Relaxed surfaces of Ca2Ni3O8 (C2/m)

Miller indices refer to the conventional cell with roughly a = 10.9 Å, b = 5.7 Å, c = 4.9 Å, beta = 109.3°. A slab's termination, or an adsorbate's site, needn't be the most stable one. Unless it was free, the lattice is the bulk crystal's, which may come from another functional.

A (110) slab (6 Ca, 9 Ni and 24 O atoms), relaxed in r2SCAN+rVV10+U:
39
Lattice="4.8626 0 0 -1.7934 5.8656 0 0 0 28.9648" pbc="T T F"
O 1.116 3.46 7.732
O 3.934 0.092 7.841
Ca 3.14 2.367 7.999
Ni 0.676 5.001 8.399
O -0.947 4.286 8.905
O 1.613 0.787 9.008
Ni 3.068 5.829 9.47
O 3.95 1.492 10.035
O 1.467 5.012 10.027
Ni 2.424 0.709 10.749
Ca -0.021 3.332 10.863
O -0.904 5.604 11.099
O 1.887 2.308 11.477
O 2.993 0.494 12.488
O -0.892 3.044 12.877
Ca 3.06 5.25 13.104
Ni 2.431 2.079 13.219
O 0.892 1.272 13.854
O 1.602 3.628 14.011
Ni 0 2.777 14.482
O 3.261 1.926 14.953
O -0.892 4.282 15.11
Ni 2.432 3.474 15.746
Ca 1.802 0.304 15.861
O 0.892 2.51 16.087
O 1.87 5.06 16.477
O 2.976 3.246 17.488
O -0.89 5.816 17.866
Ca 0.021 2.222 18.102
Ni 2.439 4.844 18.216
O 3.396 0.541 18.937
O 0.913 4.061 18.93
Ni 0.001 5.591 19.495
O 3.249 4.767 19.957
O 0.947 1.268 20.059
Ni 4.186 0.553 20.565
Ca 1.723 3.187 20.966
O 0.929 5.462 21.124
O 3.747 2.094 21.232

A (021) slab (10 Ca, 15 Ni and 40 O atoms), relaxed in r2SCAN+rVV10+U:
65
Lattice="6.6201 0 0 -0.3491 8.8649 0 0 0 26.954" pbc="T T F"
O 0.149 0.429 7.735
O 4.397 5.285 7.937
O 3.171 7.47 7.854
Ca 2.377 0.535 8.144
O 6.086 3.134 8.156
Ca 5.612 7.216 8.521
Ni 4.483 3.673 8.743
Ni 2.892 5.962 8.714
O 4.151 1.836 8.935
Ni 6.008 1.505 8.955
O 2.866 4.22 9.548
O 1.21 6.356 9.481
O 0.864 1.865 9.925
O 5.545 8.852 10.024
O 5.223 4.452 10.16
O 3.632 6.569 10.221
O 1.852 8.754 10.243
Ca 0.753 4.136 10.453
Ni 2.044 7.135 11.043
Ni 0.681 0.476 11.117
Ni 3.773 4.907 11.13
Ca 3.814 1.28 11.253
O 2.162 5.46 11.829
O 0.58 7.706 12.073
O 5.873 0.996 12.166
O 3.843 3.407 12.19
O 4.923 5.515 12.416
O 3.001 8.012 12.367
O 1.72 1.23 12.522
O 0.013 3.478 12.605
Ca 5.095 7.685 13.086
Ni 5.064 4.023 13.449
Ni 0.206 1.822 13.477
Ni 1.619 8.486 13.505
Ca 1.588 4.824 13.868
O 0.399 0.166 14.349
O 5.312 2.414 14.432
O 1.76 6.993 14.538
O 3.682 4.497 14.587
O 3.188 0.236 14.764
O 1.159 2.648 14.788
O 6.103 4.802 14.881
O 4.521 7.049 15.125
Ca 3.218 2.364 15.701
Ni 6.351 3.167 15.837
Ni 2.91 7.601 15.824
Ni 4.639 5.374 15.911
Ca 5.93 8.373 16.501
O 4.831 3.754 16.711
O 3.05 5.94 16.733
O 1.46 8.056 16.794
O 1.138 3.656 16.93
O 6.168 1.779 17.029
O 3.817 8.288 17.406
O 5.472 6.152 17.473
O 2.881 1.807 18.019
Ni 1.024 2.138 17.998
Ni 3.791 6.546 18.24
Ni 2.2 8.836 18.211
Ca 1.071 5.293 18.433
O 0.946 0.509 18.798
Ca 4.655 3.108 18.81
O 2.286 7.223 19.017
O 3.512 5.038 19.1
O 0.262 3.215 19.219

A (33-1) slab (14 Ca, 21 Ni and 56 O atoms), relaxed in r2SCAN+rVV10+U with the first 35 atoms held:
91
Lattice="6.1337 0 0 0.7871 14.0529 0 0 0 26.4402" pbc="T T F"
O 1.097 11.877 11.118
Ca 1.66 3.784 11.239
Ni 6.322 7.685 11.246
Ca 4.85 11.586 11.253
O 5.412 3.492 11.375
O 5.978 9.517 11.436
Ni 4.939 5.256 11.673
O 4.621 7.078 11.682
O 3.893 0.72 11.812
O 3.251 4.944 12.33
Ni 2.205 0.409 12.469
O 3.31 12.639 12.46
O 1.954 10.2 12.707
O 1.732 2.172 12.768
Ca 5.485 1.88 12.903
Ca 3.081 8.131 12.889
Ni 1.61 12.032 12.896
O 0.7 7.84 13.025
O 1.266 13.865 13.086
Ni 6.361 9.603 13.323
O 6.043 11.425 13.332
O 5.315 5.068 13.462
O 4.673 9.292 13.98
O 3.945 2.934 14.11
Ni 3.627 4.756 14.119
O 2.588 0.494 14.357
O 3.154 6.52 14.418
Ni 2.244 2.327 14.546
Ca 4.503 12.479 14.539
Ca 0.773 6.228 14.553
O 1.901 4.159 14.736
O 2.122 12.187 14.675
O 0.544 1.72 14.982
Ni 1.649 13.951 14.973
O 0.603 9.415 15.112
O 5.881 13.721 7.486
Ni 4.72 1.4 7.669
O 4.553 3.185 7.735
Ca 2.401 3.757 8.009
O 3.559 8.967 8.03
Ca 5.79 9.255 8.029
O 4.747 11.269 8.133
Ni 4.309 13.036 8.12
O 2.982 0.817 8.183
O 2.658 12.376 8.329
O 1.85 5.904 8.477
Ni 3.068 10.612 8.549
O 1.322 10.228 9.032
O 0.528 3.871 9.161
Ni 6.386 5.691 9.252
O 5.875 7.485 9.399
O 5.253 1.513 9.524
Ca 3.397 7.255 9.479
Ca 1.088 13.455 9.456
Ni 4.957 3.343 9.591
O 4.596 5.167 9.773
O 4.798 13.297 9.813
Ni 3.483 0.982 10.033
O 3.214 2.818 9.964
O 3.29 10.345 10.301
O 1.803 0.616 10.688
O 1.897 8.268 10.823
Ni 1.575 10.089 10.847
O 0.535 5.857 11.157
O 6.061 13.721 15.499
O 5.387 7.229 15.824
Ni 5.058 9.046 15.757
O 4.02 4.816 16.025
O 4.495 10.775 15.974
Ni 3.661 6.642 16.223
Ca 5.133 2.679 16.302
O 3.333 8.479 16.323
O 2.741 2.472 16.356
Ca 2.066 10.642 16.386
Ni 2.272 4.25 16.573
O 1.927 6.055 16.629
O 1.88 13.825 16.795
Ni 6.239 13.454 17.255
O 0.74 3.914 17.514
O 6.618 11.697 17.465
O 5.413 9.194 17.621
O 4.545 12.822 17.624
Ni 4.953 11.039 17.669
O 4.961 1.053 17.779
Ca 2.721 0.794 17.875
O 4.109 6.829 18.023
Ca 6.488 7.063 17.957
Ni 3.605 8.606 18.113
O 3.377 10.427 18.281
O 1.844 3.969 18.36
O 2.038 8.299 18.727

A (421) slab (14 Ca, 21 Ni and 56 O atoms), relaxed in r2SCAN+rVV10+U:
91
Lattice="8.8718 0 0 -3.4113 9.8661 0 0 0 25.6405" pbc="T T F"
O -1.288 9.232 7.288
O 5.624 6.513 7.83
O 1.522 0.435 7.955
Ca 0.48 2.82 7.994
Ni -0.067 8.175 8.015
O 3.983 3.201 8.136
Ca 5.113 8.617 8.083
O 7.344 1.985 8.246
O -0.096 4.885 8.203
Ni -1.758 5.644 8.207
Ni 5.658 2.792 8.297
O 1.452 7.141 8.313
O 2.966 9.493 8.394
O 6.232 4.31 9.029
O -0.922 6.977 9.096
Ca 4.173 5.377 9.268
O 0.503 9.246 9.307
Ca 3.134 1.509 9.565
Ni 0.672 5.904 9.557
Ni 2.137 8.347 9.584
Ni 6.904 0.865 9.659
O 5.375 1.795 9.71
O 2.072 4.774 9.774
O 3.776 7.545 9.828
O 1.037 2.437 10.035
O 5.147 9.844 9.993
O 1.219 7.214 10.749
O 2.793 9.491 10.901
O 7.495 1.994 11.011
O 0.086 4.855 10.978
Ca -0.901 8.277 11.097
Ni 0.279 1.24 11.243
Ni 1.569 3.756 11.212
Ca 6.831 4.118 11.241
Ni 4.415 8.577 11.234
O 1.96 0.517 11.444
O 5.882 7.502 11.435
O 3.224 2.814 11.559
O 4.718 5.149 11.571
O 8.339 0.053 12.412
O 0.895 2.489 12.498
O 2.236 4.796 12.585
O 3.815 7.536 12.61
Ca 6.148 1.094 12.743
Ni 2.546 1.569 12.845
Ni 3.909 4.004 12.82
Ni 5.271 6.44 12.796
Ca 1.669 6.915 12.897
O 4.002 0.473 13.03
O 5.581 3.213 13.056
O 6.922 5.52 13.143
O -0.522 7.956 13.228
O 3.1 2.86 14.069
O 4.593 5.195 14.081
O 1.935 0.507 14.206
O 5.857 7.492 14.197
Ca 0.986 3.891 14.399
Ni 6.248 4.253 14.428
Ni -1.333 6.769 14.398
Ni -0.009 9.298 14.406
Ca 5.307 9.598 14.543
O 0.322 6.015 14.629
O 7.732 3.153 14.662
O 1.614 8.384 14.74
O 6.599 0.795 14.892
O 6.781 5.572 15.605
O -0.741 8.031 15.648
O 4.041 0.464 15.813
O 5.745 3.234 15.867
O 2.442 6.214 15.931
Ni 0.914 7.144 15.981
Ni 7.145 2.105 16.084
Ca 4.684 6.5 16.076
Ni 2.269 9.528 16.057
O 3.903 8.629 16.334
Ca 3.644 2.631 16.372
O -0.133 1.032 16.545
O 1.585 3.699 16.611
O 1.44 8.382 17.247
O 6.365 0.868 17.327
Ni 2.16 5.217 17.343
Ni 0.704 2.364 17.433
O -0.959 3.124 17.437
O 0.474 6.024 17.394
O 3.834 4.808 17.504
Ca -1.534 5.189 17.647
Ca -0.707 9.258 17.557
Ni 4.473 9.7 17.626
O -2.576 7.574 17.685
O 2.193 1.496 17.81
O 5.694 8.643 18.352
